Relaxed surfaces of Zr8C3O2 (R-3m)

Miller indices refer to the conventional cell with roughly a = 6.6 Å, c = 16.1 Å. A slab's termination, or an adsorbate's site, needn't be the most stable one. Unless it was free, the lattice is the bulk crystal's, which may come from another functional.

A (0001) slab (12 C, 8 O and 32 Zr atoms), relaxed in r2SCAN:
52
Lattice="6.5843 0 0 0 11.4043 0 0 0 25.6707" pbc="T T F"
O 0 11.397 7.773
Zr 1.574 0.89 8.846
Zr 5.01 0.89 8.846
Zr 0 3.82 8.871
Zr 3.292 3.792 8.923
Zr 1.659 6.667 8.943
Zr 4.925 6.667 8.943
Zr 3.292 9.473 8.911
Zr 0 9.599 8.857
C 0 1.897 10.123
C 1.639 4.737 10.135
C 4.945 4.737 10.135
O 3.292 1.902 10.186
O 0 7.602 10.208
C 3.292 7.614 10.178
C 1.645 10.459 10.15
C 4.939 10.459 10.15
Zr 1.605 2.867 11.427
Zr 4.979 2.867 11.427
Zr 0 5.649 11.441
Zr 3.292 5.691 11.443
Zr 3.292 11.37 11.439
Zr 0 0.003 11.476
Zr 1.679 8.579 11.461
Zr 4.906 8.579 11.461
O 0 3.785 12.832
O 3.292 9.52 12.838
Zr 0 1.935 14.232
Zr 3.292 1.898 14.194
Zr 1.613 4.726 14.21
Zr 4.971 4.726 14.21
Zr 0 7.614 14.227
Zr 3.292 7.656 14.229
Zr 1.687 10.438 14.244
Zr 4.897 10.438 14.244
O 0 -0.001 15.485
C 3.292 0.003 15.548
C 1.647 2.846 15.52
C 4.938 2.846 15.52
C 0 5.691 15.493
O 3.292 5.704 15.463
C 1.653 8.568 15.536
C 4.932 8.568 15.536
Zr 1.633 6.638 16.727
Zr 4.951 6.638 16.727
Zr 0 9.513 16.748
Zr 1.718 1.01 16.825
Zr 4.867 1.01 16.825
Zr 3.292 3.706 16.814
Zr 0 3.832 16.76
Zr 3.292 9.485 16.8
O 3.292 1.909 17.898

A (0001) slab (6 C, 4 O and 16 Zr atoms), relaxed in r2SCAN with the first 13 atoms held:
26
Lattice="6.5843 0 0 -3.2921 5.7021 0 0 0 24.2996" pbc="T T F"
C 0 1.901 10.168
O 3.292 1.901 10.168
C -1.646 4.752 10.168
C 1.646 4.752 10.168
Zr -1.61 2.872 11.442
Zr 1.61 2.872 11.442
Zr 0 5.661 11.442
Zr 0 0 11.464
O 0 3.801 12.835
Zr 0 1.942 14.229
Zr 3.292 1.901 14.206
Zr -1.61 4.731 14.229
Zr 1.61 4.731 14.229
O 0 0 7.785
Zr 1.57 0.906 8.859
Zr 5.015 0.906 8.859
Zr 0 3.801 8.928
Zr 3.292 3.89 8.859
O 0 0 15.46
C -1.635 2.858 15.516
C 1.635 2.858 15.516
C 0 5.689 15.516
Zr 1.668 0.963 16.741
Zr 4.916 0.963 16.741
Zr 3.292 3.776 16.741
Zr 0 3.801 16.793

A (01-12) slab (9 C, 6 O and 24 Zr atoms), relaxed in r2SCAN with the first 13 atoms held:
39
Lattice="6.5511 0 0 0 6.5843 0 0 0 26.6831" pbc="T T F"
Zr 0.08 3.292 12.144
Zr 0.123 0 12.164
Zr 3.295 0 12.187
C 1.688 1.646 12.166
Zr 3.253 3.292 12.167
C 1.688 4.938 12.166
Zr 1.741 1.61 14.436
Zr 1.741 4.974 14.436
O 0.067 0 14.488
C 3.342 0 14.488
Zr 4.943 1.61 14.539
O 3.342 3.292 14.488
Zr 4.943 4.974 14.539
C 4.962 1.649 7.45
C 4.962 4.936 7.45
Zr 3.409 0 7.598
Zr 6.505 0 7.63
Zr 3.417 3.292 7.634
Zr 6.51 3.292 7.573
Zr 4.971 1.662 9.811
C 0.032 3.292 9.848
Zr 4.971 4.923 9.811
O 0.041 0 9.866
Zr 1.636 1.683 9.883
O 3.303 3.292 9.869
Zr 1.636 4.901 9.883
Zr 0.005 0 16.802
Zr 3.379 0 16.82
C 5 1.649 16.795
Zr 0.089 3.292 16.838
Zr 3.425 3.292 16.788
C 5 4.935 16.795
Zr 1.662 1.703 18.991
Zr 5.042 1.7 19.013
Zr 1.662 4.881 18.991
Zr 5.042 4.885 19.013
O 0.026 0 19.162
C 0.072 3.292 19.229
O 3.366 3.292 19.157

A (01-15) slab (12 C, 8 O and 32 Zr atoms), relaxed in r2SCAN with the first 20 atoms held:
52
Lattice="6.5843 0 0 3.2921 10.8988 0 0 0 26.0712" pbc="T T F"
Zr 4.974 6.343 11.562
Zr 8.195 6.343 11.562
Zr 3.292 0.923 11.657
Zr 6.584 0.97 11.657
C 1.646 2.386 12.323
C 4.938 2.386 12.323
O 6.584 7.836 12.323
Zr 3.292 3.802 12.988
Zr 6.584 3.85 12.988
Zr 4.974 9.329 13.083
Zr 8.195 9.329 13.083
O 3.292 10.799 13.718
C 6.584 10.799 13.718
Zr 1.682 1.37 14.354
Zr 4.902 1.37 14.354
Zr 3.292 6.849 14.449
Zr 6.584 6.896 14.448
O 3.292 2.863 15.114
C 4.938 8.313 15.114
C 8.23 8.313 15.114
Zr 4.918 8.486 7.632
Zr 8.25 8.486 7.632
C 3.292 9.96 8.084
O 6.584 9.964 8.152
Zr 6.584 5.944 8.833
Zr 1.583 0.373 8.929
Zr 5.001 0.373 8.929
Zr 3.292 5.964 8.897
O 6.584 1.916 9.505
C 4.94 7.338 9.528
C 8.228 7.338 9.528
Zr 6.584 8.785 10.243
Zr 3.292 8.861 10.237
Zr 1.59 3.354 10.287
Zr 4.994 3.354 10.287
O 3.292 4.839 10.885
C 6.584 4.858 10.857
Zr 6.584 9.792 15.738
Zr 1.661 4.359 15.828
Zr 4.923 4.359 15.828
Zr 3.292 9.728 15.823
O 6.584 5.836 16.483
C 3.292 5.854 16.541
Zr 3.292 1.986 17.139
Zr 6.584 1.967 17.191
Zr 4.861 7.365 17.154
Zr 8.308 7.365 17.154
O 3.292 8.618 17.673
C 1.645 3.316 17.943
C 4.939 3.316 17.943
Zr 6.584 4.77 18.389
Zr 3.292 4.736 18.488

A (10-17) slab (15 C, 10 O and 40 Zr atoms), relaxed in r2SCAN with the first 28 atoms held:
65
Lattice="6.5843 0 0 -3.2921 14.3349 0 0 0 27.1686" pbc="T T F"
Zr 1.682 1.009 11.662
Zr 4.902 1.009 11.662
Zr 3.292 8.232 11.745
Zr 0 8.202 11.781
O 0 10.479 12.241
C 3.292 10.479 12.241
Zr 3.292 12.725 12.737
Zr 0 12.755 12.7
Zr 1.61 5.613 12.819
Zr 4.974 5.613 12.819
O 3.292 0.665 13.302
C -1.646 7.832 13.302
C 1.646 7.832 13.302
Zr -1.682 10.051 13.784
Zr 1.682 10.051 13.784
Zr 0 2.939 13.867
Zr 3.292 2.91 13.903
C 0 5.186 14.363
O 3.292 5.186 14.363
Zr 3.292 7.463 14.822
Zr 1.682 0.321 14.941
Zr 4.902 0.321 14.941
Zr 0 7.433 14.859
C 1.646 2.54 15.424
C 4.938 2.54 15.424
O 3.292 9.707 15.424
Zr 1.61 4.759 15.907
Zr 4.974 4.759 15.907
Zr 0 4.423 7.575
Zr 3.292 4.502 7.651
C 0 6.451 8.022
O 3.292 6.508 8.225
Zr 1.661 1.885 8.608
Zr 4.923 1.885 8.608
C 1.652 4.144 9.091
C 4.933 4.144 9.091
Zr 1.585 6.412 9.416
Zr 4.999 6.412 9.416
Zr 0 13.526 9.626
Zr 3.292 13.521 9.683
C 3.292 1.419 10.105
O 0 1.455 10.146
Zr 0 3.738 10.612
Zr 3.292 3.673 10.638
Zr -1.684 10.886 10.718
Zr 1.684 10.886 10.718
O 0 6.027 11.135
C -1.633 13.119 11.159
C 1.633 13.119 11.159
Zr 0 11.938 15.969
Zr 3.292 11.948 16.005
C 0 14.23 16.496
O 3.292 14.212 16.45
Zr 3.292 2.123 16.936
Zr 0 2.267 16.964
Zr -1.701 9.368 17.041
Zr 1.701 9.368 17.041
O 0 4.309 17.251
C -1.644 11.604 17.535
C 1.644 11.604 17.535
Zr -1.586 13.774 18.045
Zr 1.586 13.774 18.045
Zr 3.292 11.045 18.952
Zr 0 11.284 19.011
O 0 13.338 19.381
